Relaxed structures: R-3m SmSI(0001) on P4/nmm NdOBr(001)

7 cells of SmSI(0001) on 8 of NdOBr(001), with [10-10] along [100]; the film is strained by +2.5% and +1.5% in the plane and −1.4% along its normal. The learned potential PET-MAD placed the film on the substrate, for up to three pairs of terminations. DFT then relaxed up to 6 Å on each side of the interface, with the rest of the substrate held and the rest of the film rigid, and the same atoms of each slab alone.

The interface (48 Br, 28 I, 48 Nd, 48 O, 28 S and 28 Sm atoms), relaxed in r2SCAN+rVV10:
228
Lattice="-8.0938 0 0 -4.0469 -16.1875 0 0 0 56" pbc="T T F"
Br -10.119 -16.185 7.069
Br -6.072 -16.185 7.069
Br -10.119 -12.138 7.069
Br -6.072 -12.138 7.069
Br -6.072 -8.091 7.069
Br -2.025 -8.091 7.069
Br -6.072 -4.044 7.069
Br -2.025 -4.044 7.069
Nd -8.092 -14.164 8.696
Nd -4.046 -14.164 8.696
Nd -8.092 -10.117 8.696
Nd -4.046 -10.117 8.696
Nd -8.092 -6.07 8.696
Nd -4.046 -6.07 8.696
Nd -8.092 -2.023 8.696
Nd -4.046 -2.023 8.696
O -12.137 -16.186 9.934
O -8.09 -16.186 9.934
O -10.113 -14.163 9.932
O -6.066 -14.163 9.932
O -8.09 -12.139 9.934
O -4.043 -12.139 9.934
O -10.113 -10.116 9.932
O -6.066 -10.116 9.932
O -8.09 -8.092 9.934
O -4.043 -8.092 9.934
O -6.066 -6.069 9.932
O -2.019 -6.069 9.932
O -8.09 -4.045 9.934
O -4.043 -4.045 9.934
O -6.066 -2.022 9.932
O -2.019 -2.022 9.932
Nd -10.116 -16.185 11.175
Nd -6.069 -16.185 11.175
Nd -10.116 -12.138 11.175
Nd -6.069 -12.138 11.175
Nd -10.116 -8.091 11.175
Nd -6.069 -8.091 11.175
Nd -6.069 -4.045 11.175
Nd -2.022 -4.045 11.175
Br -8.094 -14.164 12.709
Br -4.047 -14.164 12.709
Br -8.094 -10.117 12.709
Br -4.047 -10.117 12.709
Br -8.094 -6.07 12.709
Br -4.047 -6.07 12.709
Br -8.094 -2.023 12.709
Br -4.047 -2.023 12.709
Br -10.117 -12.141 14.82
Br -6.07 -12.141 14.82
Br -6.07 -8.094 14.82
Br -2.023 -8.094 14.82
Br -6.07 -4.047 14.82
Br -2.023 -4.047 14.82
Br -6.07 0 14.82
Br -2.023 0 14.82
Nd -8.094 -14.164 16.335
Nd -4.047 -14.164 16.335
Nd -8.094 -10.117 16.335
Nd -4.047 -10.117 16.335
Nd -8.094 -6.07 16.335
Nd -4.047 -6.07 16.335
Nd -8.094 -2.023 16.335
Nd -4.047 -2.023 16.335
O -10.117 -14.164 17.515
O -6.07 -14.164 17.515
O -8.094 -12.141 17.515
O -4.047 -12.141 17.515
O -10.117 -10.117 17.515
O -6.07 -10.117 17.515
O -8.094 -8.094 17.515
O -4.047 -8.094 17.515
O -6.07 -6.07 17.515
O -2.023 -6.07 17.515
O -8.094 -4.047 17.515
O -4.047 -4.047 17.515
O -6.07 -2.023 17.515
O -2.023 -2.023 17.515
O -4.047 0 17.515
O 0 0 17.515
Nd -10.117 -12.141 18.695
Nd -6.07 -12.141 18.695
Nd -6.07 -8.094 18.695
Nd -2.023 -8.094 18.695
Nd -6.07 -4.047 18.695
Nd -2.023 -4.047 18.695
Nd -6.07 0 18.695
Nd -2.023 0 18.695
Br -8.094 -14.164 20.209
Br -4.047 -14.164 20.209
Br -8.094 -10.117 20.209
Br -4.047 -10.117 20.209
Br -8.094 -6.07 20.209
Br -4.047 -6.07 20.209
Br -8.094 -2.023 20.209
Br -4.047 -2.023 20.209
Br -10.117 -12.141 22.321
Br -6.07 -12.141 22.321
Br -6.07 -8.094 22.321
Br -2.023 -8.094 22.321
Br -6.07 -4.047 22.321
Br -2.023 -4.047 22.321
Br -6.07 0 22.321
Br -2.023 0 22.321
Nd -8.093 -14.164 23.845
Nd -4.047 -14.164 23.845
Nd -8.093 -10.117 23.845
Nd -4.047 -10.117 23.845
Nd -8.094 -6.071 23.845
Nd -4.046 -6.071 23.845
Nd -8.094 -2.023 23.844
Nd -4.046 -2.023 23.844
O -10.117 -14.165 25.027
O -6.07 -14.164 25.02
O -8.095 -12.141 25.024
O -4.045 -12.141 25.024
O -10.117 -10.117 25.026
O -6.07 -10.117 25.023
O -8.094 -8.094 25.025
O -4.047 -8.094 25.025
O -6.07 -6.071 25.025
O -2.023 -6.071 25.022
O -8.092 -4.047 25.023
O -4.048 -4.047 25.023
O -6.07 -2.023 25.027
O -2.023 -2.024 25.019
O -8.092 0 25.024
O -4.048 0 25.024
Nd -10.117 -12.14 26.201
Nd -6.07 -12.142 26.203
Nd -6.07 -8.095 26.203
Nd -2.023 -8.093 26.203
Nd -6.07 -4.048 26.199
Nd -2.023 -4.046 26.203
Nd -6.07 0 26.2
Nd -2.023 0 26.203
Br -8.072 -14.165 27.795
Br -4.067 -14.164 27.797
Br -8.085 -10.119 27.797
Br -4.054 -10.117 27.796
Br -8.103 -6.071 27.795
Br -4.037 -6.069 27.797
Br -8.114 -2.025 27.797
Br -4.025 -2.024 27.795
I -6.063 -16.163 31.004
I -6.062 -11.564 31.017
I -10.109 -9.193 31.041
I -6.062 -6.943 31.042
I -2.015 -4.574 31.016
I -10.109 -13.834 31.067
I -6.062 -2.298 31.072
Sm -11.459 -16.161 32.993
Sm -7.411 -13.848 32.987
Sm -3.365 -11.538 32.993
Sm -7.412 -9.222 32.989
Sm -3.366 -6.914 32.989
Sm -7.412 -4.598 32.993
Sm -3.364 -2.287 32.987
S -8.767 -16.161 33.69
S -4.726 -13.851 33.694
S -8.768 -11.533 33.691
S -4.724 -9.229 33.692
S -8.772 -6.907 33.692
S -4.721 -4.603 33.691
S -0.679 -2.285 33.694
S -11.446 -16.162 35.764
S -7.399 -13.849 35.764
S -3.352 -11.537 35.764
S -7.399 -9.224 35.764
S -3.352 -6.912 35.764
S -7.399 -4.599 35.764
S -3.352 -2.287 35.764
Sm -8.753 -16.161 36.478
Sm -4.706 -13.849 36.478
Sm -8.753 -11.536 36.478
Sm -4.706 -9.224 36.478
Sm -8.753 -6.911 36.478
Sm -4.706 -4.599 36.478
Sm -0.659 -2.286 36.478
I -6.052 -16.161 38.455
I -10.099 -13.849 38.455
I -6.052 -11.536 38.455
I -10.099 -9.224 38.455
I -6.052 -6.911 38.455
I -2.005 -4.599 38.455
I -6.052 -2.286 38.455
I -11.457 -16.164 41.76
I -7.41 -13.851 41.76
I -3.364 -11.539 41.76
I -7.41 -9.226 41.76
I -3.364 -6.914 41.76
I -7.41 -4.601 41.76
I -3.364 -2.289 41.76
Sm -8.758 -16.163 43.735
Sm -4.711 -13.85 43.735
Sm -8.758 -11.538 43.735
Sm -4.711 -9.225 43.735
Sm -8.758 -6.913 43.735
Sm -4.711 -4.6 43.735
Sm -0.664 -2.288 43.735
S -6.066 -16.163 44.45
S -10.113 -13.85 44.45
S -6.066 -11.538 44.45
S -10.113 -9.225 44.45
S -6.066 -6.913 44.45
S -2.019 -4.6 44.45
S -6.066 -2.288 44.45
S -8.739 -16.161 46.466
S -4.692 -13.848 46.466
S -8.739 -11.536 46.466
S -4.692 -9.223 46.466
S -8.739 -6.911 46.466
S -4.692 -4.598 46.466
S -0.645 -2.286 46.466
Sm -6.05 -16.161 47.141
Sm -10.096 -13.849 47.141
Sm -6.05 -11.536 47.141
Sm -10.096 -9.224 47.141
Sm -6.05 -6.911 47.141
Sm -2.003 -4.599 47.141
Sm -6.05 -2.286 47.141
I -11.437 -16.16 49.041
I -7.39 -13.847 49.041
I -3.344 -11.534 49.041
I -7.39 -9.222 49.041
I -3.344 -6.909 49.041
I -7.39 -4.597 49.041
I -3.344 -2.284 49.041

The strained slab of R-3m SmSI(0001) alone (28 I, 28 S and 28 Sm atoms), relaxed in r2SCAN+rVV10:
84
Lattice="-8.0938 0 0 -4.0469 -16.1875 0 0 0 32" pbc="T T F"
I -6.065 -16.162 6.919
I -10.112 -13.849 6.919
I -6.065 -11.537 6.919
I -10.112 -9.224 6.919
I -6.065 -6.912 6.919
I -2.018 -4.599 6.919
I -6.065 -2.287 6.919
Sm -11.456 -16.162 8.878
Sm -7.409 -13.849 8.878
Sm -3.362 -11.537 8.878
Sm -7.409 -9.224 8.878
Sm -3.362 -6.912 8.878
Sm -7.409 -4.599 8.878
Sm -3.362 -2.287 8.878
S -8.768 -16.162 9.583
S -4.721 -13.849 9.583
S -8.768 -11.537 9.583
S -4.721 -9.224 9.583
S -8.768 -6.912 9.583
S -4.721 -4.599 9.583
S -0.674 -2.287 9.583
S -11.442 -16.162 11.658
S -7.395 -13.849 11.658
S -3.348 -11.536 11.658
S -7.395 -9.224 11.658
S -3.348 -6.911 11.658
S -7.395 -4.599 11.658
S -3.348 -2.286 11.658
Sm -8.749 -16.161 12.372
Sm -4.702 -13.848 12.372
Sm -8.749 -11.536 12.372
Sm -4.702 -9.223 12.372
Sm -8.749 -6.911 12.372
Sm -4.702 -4.598 12.372
Sm -0.655 -2.286 12.372
I -6.048 -16.161 14.349
I -10.095 -13.848 14.349
I -6.048 -11.536 14.349
I -10.095 -9.223 14.349
I -6.048 -6.911 14.349
I -2.001 -4.598 14.349
I -6.048 -2.286 14.349
I -11.453 -16.163 17.654
I -7.406 -13.851 17.654
I -3.359 -11.538 17.654
I -7.406 -9.226 17.654
I -3.359 -6.913 17.654
I -7.406 -4.601 17.654
I -3.359 -2.288 17.654
Sm -8.754 -16.162 19.629
Sm -4.707 -13.85 19.629
Sm -8.754 -11.537 19.629
Sm -4.707 -9.225 19.629
Sm -8.754 -6.912 19.629
Sm -4.707 -4.6 19.629
Sm -0.66 -2.287 19.629
S -6.062 -16.162 20.344
S -10.109 -13.85 20.344
S -6.062 -11.537 20.344
S -10.109 -9.225 20.344
S -6.062 -6.912 20.344
S -2.015 -4.6 20.344
S -6.062 -2.287 20.344
S -8.735 -16.16 22.36
S -4.688 -13.848 22.36
S -8.735 -11.535 22.36
S -4.688 -9.223 22.36
S -8.735 -6.91 22.36
S -4.688 -4.598 22.36
S -0.641 -2.285 22.36
Sm -6.045 -16.161 23.035
Sm -10.092 -13.848 23.035
Sm -6.045 -11.536 23.035
Sm -10.092 -9.223 23.035
Sm -6.045 -6.911 23.035
Sm -1.998 -4.598 23.035
Sm -6.045 -2.286 23.035
I -11.433 -16.159 24.935
I -7.386 -13.846 24.935
I -3.339 -11.534 24.935
I -7.386 -9.221 24.935
I -3.339 -6.909 24.935
I -7.386 -4.596 24.935
I -3.339 -2.284 24.935
